Relaxed structures from a DFT study of C on Si's site at the 90° Shockley partial in Si (Fd-3m)

They can include metastable forms and reference structures, such as a clean host or a free molecule. Learned potentials proposed many of the starting structures, and made any amorphous part.

The defect in the dipole's cell (CSi575, charge +2), relaxed in r2SCAN:
576
Lattice="18.8433 -18.9121 -0.0004 21.0148 18.9121 -0.0003 0 0 15.3992" pbc="T T T"
Si 23.082 -12.991 0.05
Si 18.671 -12.202 0.046
Si 25.257 -12.155 0.039
Si 11.929 -9.852 0.037
Si 18.64 -9.838 0.001
Si 14.168 -9.049 0.003
Si 26.259 9.052 0.002
Si 28.497 9.854 0.036
Si 15.166 12.168 0.026
Si 21.753 12.211 0.044
Si 17.336 13.006 0.047
Si 21.006 -16.153 0.11
Si 16.555 -15.35 0.099
Si 16.453 -12.988 0.054
Si 7.477 -6.659 0.057
Si 9.707 -5.791 0.051
Si 9.697 -3.375 0.071
Si 31.78 -2.895 0.113
Si 5.066 -2.753 0.116
Si 35.355 2.757 0.113
Si 8.649 2.899 0.133
Si 30.733 3.37 0.075
Si 4.344 3.566 0.109
Si 30.72 5.788 0.052
Si 32.949 6.661 0.056
Si 23.971 12.993 0.053
Si 17.192 15.358 0.125
Si 23.865 15.356 0.101
Si 19.385 16.157 0.119
Si 37.939 -0.392 0.202
Si 2.481 0.399 0.202
Si 4.738 -0.396 0.268
Si 35.684 0.401 0.266
Si 31.346 -0.619 0.533
Si 9.089 0.62 0.537
Si 11.361 0.629 1.423
Si 29.101 -0.717 1.506
Si 15.745 -0.392 1.687
Si 22.418 -0.383 1.747
Si 18.008 0.395 1.747
Si 24.68 0.403 1.687
Si 26.371 -5.917 1.849
Si 13.151 -3.474 1.824
Si 19.907 -3.538 1.821
Si 15.452 -2.74 1.817
Si 22.144 -2.734 1.81
Si 18.288 2.746 1.81
Si 24.977 2.748 1.816
Si 11.776 2.912 1.781
Si 20.524 3.549 1.819
Si 27.278 3.477 1.823
Si 13.989 3.606 1.796
Si 14.049 5.947 1.839
Si 15.292 -9.838 1.933
Si 21.95 -9.84 1.921
Si 28.52 -9.782 1.866
Si 17.524 -9.055 1.919
Si 24.148 -9.032 1.908
Si 17.559 -6.689 1.875
Si 24.168 -6.689 1.867
Si 30.701 -6.689 1.909
Si 13.085 -5.855 1.881
Si 19.791 -5.9 1.864
Si 26.53 -3.587 1.86
Si 20.634 5.911 1.864
Si 27.342 5.858 1.879
Si 16.258 6.707 1.86
Si 22.867 6.698 1.873
Si 9.687 6.812 1.861
Si 16.279 9.052 1.903
Si 22.901 9.063 1.919
Si 25.134 9.842 1.932
Si 11.88 9.885 1.896
Si 18.477 9.854 1.915
Si 17.693 -16.142 2.032
Si 19.895 -15.351 2.027
Si 13.089 -13.02 1.987
Si 19.785 -12.992 1.977
Si 15.316 -12.211 1.973
Si 21.986 -12.197 1.968
Si 10.815 -9.028 1.963
Si 10.828 -6.623 1.965
Si 32.914 -5.985 1.952
Si 6.321 -5.891 1.988
Si 6.244 -3.517 2.028
Si 8.467 -2.651 2.034
Si 31.959 2.648 2.036
Si 5.441 2.769 2.045
Si 34.179 3.519 2.026
Si 7.571 3.666 2.045
Si 7.509 5.999 1.972
Si 29.598 6.626 1.962
Si 29.611 9.031 1.962
Si 18.437 12.211 1.964
Si 25.109 12.215 1.973
Si 20.638 13.002 1.975
Si 20.521 15.36 2.025
Si 22.726 16.149 2.033
Si 32.775 -3.667 2.061
Si 28.805 -3.031 2.078
Si 34.918 -2.76 2.071
Si 1.409 -0.4 2.122
Si 39.015 0.408 2.12
Si 34.617 -0.406 2.218
Si 5.807 0.42 2.216
Si 8.087 -0.314 2.397
Si 32.341 0.31 2.393
Si 12.374 -0.305 3.418
Si 28.047 0.319 3.418
Si 25.754 -0.397 3.587
Si 14.667 0.41 3.588
Si 16.557 -3.536 3.748
Si 23.204 -3.528 3.74
Si 18.82 -2.751 3.744
Si 25.424 -2.742 3.715
Si 12.027 -2.647 3.742
Si 19.086 -0.397 3.679
Si 21.34 0.409 3.678
Si 28.399 2.656 3.741
Si 14.996 2.756 3.714
Si 21.613 2.761 3.743
Si 17.22 3.54 3.737
Si 23.873 3.547 3.745
Si 10.774 3.761 3.731
Si 18.636 -9.84 3.85
Si 25.257 -9.781 3.837
Si 20.851 -9.048 3.838
Si 27.464 -8.981 3.788
Si 14.198 -6.667 3.811
Si 20.883 -6.687 3.795
Si 27.488 -6.64 3.77
Si 16.452 -5.901 3.795
Si 23.096 -5.885 3.783
Si 29.645 -5.685 3.77
C 29.655 -3.732 3.756
Si 17.325 5.899 3.781
Si 23.975 5.91 3.794
Si 10.778 6.066 3.772
Si 19.54 6.698 3.792
Si 26.23 6.67 3.81
Si 12.993 6.756 3.767
Si 12.993 9.079 3.788
Si 19.572 9.06 3.836
Si 15.196 9.842 3.831
Si 21.788 9.848 3.848
Si 16.557 -15.35 3.948
Si 16.453 -12.989 3.903
Si 23.095 -12.976 3.899
Si 18.669 -12.203 3.895
Si 25.272 -12.127 3.887
Si 11.929 -9.851 3.887
Si 14.168 -9.049 3.853
Si 7.477 -6.659 3.907
Si 9.707 -5.791 3.902
Si 9.697 -3.374 3.923
Si 31.464 -3.016 3.922
Si 30.726 3.379 3.916
Si 30.718 5.794 3.899
Si 32.948 6.662 3.905
Si 26.259 9.052 3.853
Si 28.497 9.854 3.887
Si 15.158 12.176 3.881
Si 21.754 12.211 3.893
Si 17.336 13.002 3.893
Si 23.972 12.994 3.904
Si 21.012 -16.147 3.96
Si 5.067 -2.752 3.966
Si 35.358 2.757 3.962
Si 8.649 2.897 3.982
Si 4.351 3.577 3.958
Si 17.223 15.356 3.952
Si 23.865 15.356 3.95
Si 19.406 16.161 3.957
Si 4.739 -0.395 4.117
Si 37.942 -0.391 4.051
Si 2.484 0.404 4.052
Si 35.686 0.402 4.117
Si 31.3 -0.676 4.342
Si 9.09 0.619 4.387
Si 29.056 -0.674 5.234
Si 11.361 0.629 5.274
Si 28.772 -3.018 5.351
Si 15.745 -0.392 5.537
Si 24.68 0.405 5.534
Si 26.508 -3.601 5.595
Si 22.419 -0.383 5.598
Si 18.008 0.395 5.598
Si 11.776 2.912 5.631
Si 13.989 3.606 5.646
Si 28.521 -9.781 5.708
Si 17.558 -6.689 5.726
Si 24.161 -6.693 5.711
Si 30.705 -6.694 5.652
Si 13.085 -5.855 5.731
Si 19.791 -5.9 5.715
Si 26.365 -5.927 5.68
Si 13.152 -3.474 5.675
Si 19.908 -3.538 5.675
Si 15.452 -2.74 5.668
Si 22.145 -2.734 5.662
Si 18.288 2.746 5.66
Si 24.976 2.749 5.665
Si 20.524 3.549 5.67
Si 27.277 3.476 5.673
Si 14.049 5.948 5.687
Si 20.634 5.911 5.714
Si 27.342 5.858 5.733
Si 16.258 6.707 5.709
Si 22.867 6.698 5.724
Si 9.688 6.813 5.705
Si 11.884 9.881 5.676
Si 13.085 -13.025 5.835
Si 19.784 -12.993 5.825
Si 15.313 -12.215 5.822
Si 21.985 -12.198 5.816
Si 15.291 -9.841 5.782
Si 21.948 -9.842 5.766
Si 17.523 -9.056 5.77
Si 10.815 -9.028 5.813
Si 24.145 -9.035 5.754
Si 10.828 -6.623 5.815
Si 32.908 -5.97 5.81
Si 6.321 -5.891 5.838
Si 32.753 -3.645 5.814
Si 34.91 -2.762 5.847
Si 7.51 6 5.818
Si 29.598 6.626 5.812
Si 29.611 9.03 5.813
Si 16.279 9.052 5.751
Si 22.901 9.063 5.769
Si 25.134 9.842 5.783
Si 18.477 9.854 5.765
Si 18.437 12.212 5.811
Si 25.109 12.215 5.823
Si 20.638 13.001 5.823
Si 17.693 -16.143 5.881
Si 19.895 -15.351 5.876
Si 6.244 -3.518 5.878
Si 8.467 -2.652 5.885
Si 31.951 2.628 5.864
Si 5.441 2.769 5.894
Si 34.172 3.511 5.869
Si 7.571 3.666 5.893
Si 20.521 15.36 5.872
Si 22.726 16.148 5.883
Si 1.409 -0.4 5.97
Si 39.016 0.408 5.969
Si 34.6 -0.414 6.053
Si 5.807 0.42 6.065
Si 8.087 -0.314 6.247
Si 32.307 0.275 6.209
Si 12.375 -0.305 7.268
Si 28.058 0.263 7.253
Si 25.762 -0.402 7.43
Si 14.668 0.41 7.439
Si 29.639 -3.74 7.481
Si 25.494 -2.747 7.529
Si 19.087 -0.397 7.53
Si 21.342 0.408 7.529
Si 27.422 -9.04 7.636
Si 20.889 -6.685 7.644
Si 27.428 -6.72 7.612
Si 29.649 -6.039 7.612
Si 16.452 -5.901 7.646
Si 23.105 -5.884 7.63
Si 16.557 -3.535 7.6
Si 23.252 -3.528 7.568
Si 18.82 -2.751 7.596
Si 12.028 -2.647 7.593
Si 28.408 2.62 7.573
Si 14.997 2.756 7.564
Si 21.613 2.761 7.594
Si 17.221 3.539 7.587
Si 23.874 3.545 7.596
Si 10.774 3.765 7.579
Si 17.325 5.899 7.631
Si 23.975 5.909 7.645
Si 10.777 6.071 7.619
Si 19.54 6.698 7.642
Si 12.989 6.775 7.604
Si 12.982 9.106 7.613
Si 23.082 -12.992 7.748
Si 18.669 -12.203 7.744
Si 25.257 -12.156 7.737
Si 11.929 -9.853 7.736
Si 18.638 -9.839 7.699
Si 25.226 -9.821 7.686
Si 14.167 -9.05 7.703
Si 20.855 -9.047 7.686
Si 14.198 -6.668 7.661
Si 30.719 5.784 7.745
Si 26.23 6.67 7.661
Si 19.572 9.06 7.686
Si 26.259 9.052 7.705
Si 15.193 9.842 7.676
Si 21.788 9.848 7.698
Si 28.497 9.853 7.737
Si 15.161 12.176 7.727
Si 21.753 12.211 7.742
Si 17.334 13.006 7.738
Si 21.006 -16.154 7.809
Si 16.553 -15.352 7.796
Si 16.452 -12.99 7.752
Si 7.477 -6.659 7.758
Si 9.707 -5.791 7.752
Si 9.697 -3.375 7.774
Si 31.763 -2.896 7.805
Si 5.066 -2.753 7.816
Si 35.352 2.754 7.807
Si 8.649 2.899 7.831
Si 30.732 3.363 7.757
Si 4.344 3.565 7.808
Si 32.947 6.659 7.754
Si 23.971 12.992 7.754
Si 17.187 15.358 7.773
Si 23.865 15.355 7.799
Si 19.381 16.158 7.791
Si 37.932 -0.393 7.894
Si 2.481 0.399 7.902
Si 4.739 -0.396 7.967
Si 35.673 0.397 7.957
Si 31.329 -0.619 8.226
Si 9.089 0.62 8.236
Si 29.065 -0.63 9.128
Si 11.36 0.631 9.123
Si 28.654 -2.912 9.435
Si 15.746 -0.39 9.389
Si 22.427 -0.386 9.445
Si 18.01 0.394 9.449
Si 24.688 0.398 9.383
Si 26.373 -5.923 9.535
Si 26.443 -3.586 9.494
Si 13.154 -3.474 9.527
Si 19.927 -3.538 9.516
Si 15.456 -2.738 9.521
Si 22.173 -2.738 9.497
Si 18.289 2.746 9.511
Si 24.982 2.743 9.512
Si 11.776 2.915 9.479
Si 20.525 3.548 9.522
Si 27.287 3.457 9.514
Si 13.986 3.613 9.491
Si 14.045 5.957 9.528
Si 15.294 -9.838 9.632
Si 21.945 -9.843 9.618
Si 28.516 -9.792 9.56
Si 17.526 -9.054 9.619
Si 24.142 -9.037 9.605
Si 30.732 -6.777 9.553
Si 17.563 -6.688 9.575
Si 24.167 -6.692 9.562
Si 13.086 -5.855 9.581
Si 19.797 -5.899 9.564
Si 27.346 5.844 9.576
Si 20.634 5.91 9.565
Si 16.257 6.708 9.557
Si 22.868 6.696 9.575
Si 9.685 6.804 9.557
Si 16.276 9.053 9.598
Si 22.901 9.062 9.62
Si 11.899 9.821 9.557
Si 25.134 9.838 9.636
Si 18.474 9.857 9.612
Si 17.689 -16.145 9.729
Si 19.892 -15.354 9.725
Si 13.089 -13.019 9.685
Si 19.782 -12.994 9.676
Si 15.316 -12.211 9.671
Si 21.983 -12.201 9.666
Si 10.815 -9.029 9.663
Si 10.829 -6.624 9.665
Si 32.915 -5.98 9.659
Si 6.32 -5.892 9.688
Si 32.841 -3.65 9.723
Si 6.241 -3.518 9.729
Si 34.972 -2.759 9.731
Si 8.465 -2.652 9.735
Si 31.957 2.653 9.725
Si 5.439 2.765 9.744
Si 34.179 3.52 9.72
Si 7.569 3.661 9.744
Si 7.506 5.992 9.67
Si 29.6 6.619 9.659
Si 29.612 9.026 9.661
Si 18.435 12.215 9.659
Si 25.108 12.213 9.674
Si 20.637 13.002 9.671
Si 20.508 15.36 9.712
Si 22.717 16.146 9.726
Si 1.404 -0.403 9.817
Si 39.01 0.405 9.814
Si 34.613 -0.412 9.911
Si 5.805 0.417 9.916
Si 8.087 -0.314 10.096
Si 32.334 0.317 10.084
Si 12.373 -0.302 11.117
Si 28.058 0.299 11.13
Si 25.763 -0.397 11.288
Si 14.665 0.417 11.287
Si 29.642 -3.744 11.435
Si 16.571 -3.535 11.449
Si 23.22 -3.527 11.441
Si 18.841 -2.753 11.445
Si 25.442 -2.738 11.416
Si 12.026 -2.646 11.441
Si 19.094 -0.398 11.38
Si 21.351 0.403 11.38
Si 28.406 2.641 11.442
Si 14.992 2.767 11.414
Si 21.618 2.756 11.443
Si 17.218 3.541 11.436
Si 23.881 3.539 11.446
Si 10.773 3.761 11.431
Si 18.637 -9.839 11.549
Si 25.224 -9.824 11.537
Si 20.853 -9.048 11.538
Si 27.421 -9.045 11.487
Si 14.201 -6.666 11.51
Si 20.889 -6.686 11.495
Si 27.423 -6.726 11.469
Si 29.642 -6.045 11.467
Si 16.456 -5.9 11.495
Si 23.105 -5.885 11.483
Si 17.322 5.9 11.48
Si 23.978 5.903 11.495
Si 10.776 6.067 11.472
Si 12.995 6.75 11.466
Si 19.537 6.7 11.491
Si 26.237 6.653 11.512
Si 12.995 9.069 11.487
Si 19.567 9.063 11.535
Si 15.196 9.836 11.529
Si 21.785 9.849 11.547
Si 16.554 -15.351 11.647
Si 16.452 -12.989 11.603
Si 23.08 -12.994 11.599
Si 18.669 -12.203 11.594
Si 25.255 -12.158 11.588
Si 11.931 -9.851 11.587
Si 14.17 -9.049 11.553
Si 7.477 -6.662 11.606
Si 9.707 -5.792 11.601
Si 9.696 -3.375 11.622
Si 30.731 3.376 11.617
Si 30.72 5.791 11.599
Si 32.95 6.662 11.604
Si 26.262 9.041 11.554
Si 28.497 9.849 11.586
Si 15.167 12.17 11.578
Si 21.751 12.213 11.592
Si 17.341 13.003 11.592
Si 23.969 12.994 11.603
Si 17.228 15.357 11.649
Si 23.854 15.356 11.649
Si 21.004 -16.155 11.659
Si 31.77 -2.887 11.662
Si 5.059 -2.754 11.665
Si 37.94 -0.394 11.748
Si 35.354 2.757 11.66
Si 8.648 2.896 11.682
Si 4.342 3.563 11.658
Si 19.41 16.159 11.655
Si 4.735 -0.397 11.816
Si 2.477 0.397 11.75
Si 35.684 0.401 11.812
Si 31.335 -0.612 12.078
Si 9.089 0.618 12.087
Si 29.071 -0.634 12.992
Si 11.36 0.63 12.974
Si 15.745 -0.39 13.234
Si 24.695 0.396 13.244
Si 22.431 -0.386 13.303
Si 18.009 0.395 13.295
Si 11.775 2.914 13.332
Si 28.516 -9.792 13.413
Si 30.734 -6.778 13.404
Si 17.564 -6.687 13.425
Si 24.168 -6.691 13.415
Si 13.086 -5.855 13.43
Si 19.798 -5.899 13.416
Si 26.374 -5.922 13.392
Si 26.445 -3.585 13.356
Si 13.153 -3.474 13.372
Si 19.929 -3.537 13.382
Si 28.658 -2.909 13.38
Si 15.455 -2.738 13.363
Si 22.176 -2.738 13.378
Si 18.288 2.747 13.358
Si 24.984 2.741 13.37
Si 27.29 3.448 13.388
Si 20.525 3.548 13.368
Si 13.986 3.614 13.351
Si 27.348 5.838 13.439
Si 20.634 5.91 13.412
Si 14.044 5.958 13.399
Si 16.257 6.706 13.41
Si 22.868 6.696 13.421
Si 9.684 6.804 13.408
Si 11.9 9.82 13.412
Si 13.09 -13.018 13.536
Si 19.783 -12.994 13.526
Si 15.317 -12.21 13.522
Si 21.983 -12.2 13.517
Si 15.294 -9.837 13.483
Si 21.946 -9.843 13.469
Si 17.527 -9.054 13.47
Si 10.815 -9.029 13.513
Si 24.143 -9.036 13.456
Si 10.829 -6.624 13.514
Si 32.917 -5.982 13.506
Si 6.32 -5.892 13.536
Si 7.506 5.992 13.52
Si 29.6 6.62 13.514
Si 29.612 9.027 13.513
Si 16.277 9.05 13.453
Si 22.9 9.062 13.467
Si 25.134 9.84 13.48
Si 18.474 9.856 13.467
Si 18.436 12.214 13.515
Si 25.108 12.214 13.521
Si 20.637 13.002 13.525
Si 17.69 -16.144 13.581
Si 19.893 -15.353 13.576
Si 32.847 -3.653 13.572
Si 6.241 -3.518 13.576
Si 34.976 -2.758 13.587
Si 8.465 -2.652 13.583
Si 31.958 2.654 13.581
Si 5.438 2.765 13.594
Si 34.18 3.521 13.573
Si 7.569 3.66 13.594
Si 20.51 15.36 13.582
Si 22.718 16.146 13.587
Si 1.405 -0.403 13.671
Si 39.013 0.406 13.669
Si 34.617 -0.411 13.762
Si 5.804 0.417 13.765
Si 8.085 -0.314 13.946
Si 32.337 0.317 13.939
Si 12.375 -0.305 14.967
Si 28.083 0.243 15.025
Si 25.774 -0.404 15.149
Si 14.668 0.41 15.136
Si 19.086 -0.397 15.227
Si 21.342 0.408 15.226
Si 27.422 -9.039 15.339
Si 20.891 -6.684 15.346
Si 27.429 -6.719 15.326
Si 29.651 -6.042 15.321
Si 16.452 -5.9 15.343
Si 23.108 -5.883 15.336
Si 16.556 -3.535 15.296
Si 23.257 -3.527 15.315
Si 18.819 -2.75 15.292
Si 25.501 -2.745 15.307
Si 12.027 -2.648 15.29
Si 28.415 2.608 15.316
Si 14.997 2.756 15.264
Si 21.613 2.761 15.291
Si 17.22 3.54 15.286
Si 23.875 3.545 15.294
Si 10.774 3.765 15.282
Si 17.325 5.899 15.331
Si 23.975 5.909 15.343
Si 10.776 6.071 15.325
Si 19.54 6.698 15.341
Si 12.987 6.777 15.331
Si 25.226 -9.82 15.387
Si 20.856 -9.046 15.389
Si 14.198 -6.667 15.359
Si 29.645 -3.745 15.388
Si 26.23 6.67 15.358
Si 12.98 9.109 15.364
Si 19.572 9.06 15.385
Si 15.195 9.837 15.382
Si 21.788 9.848 15.397
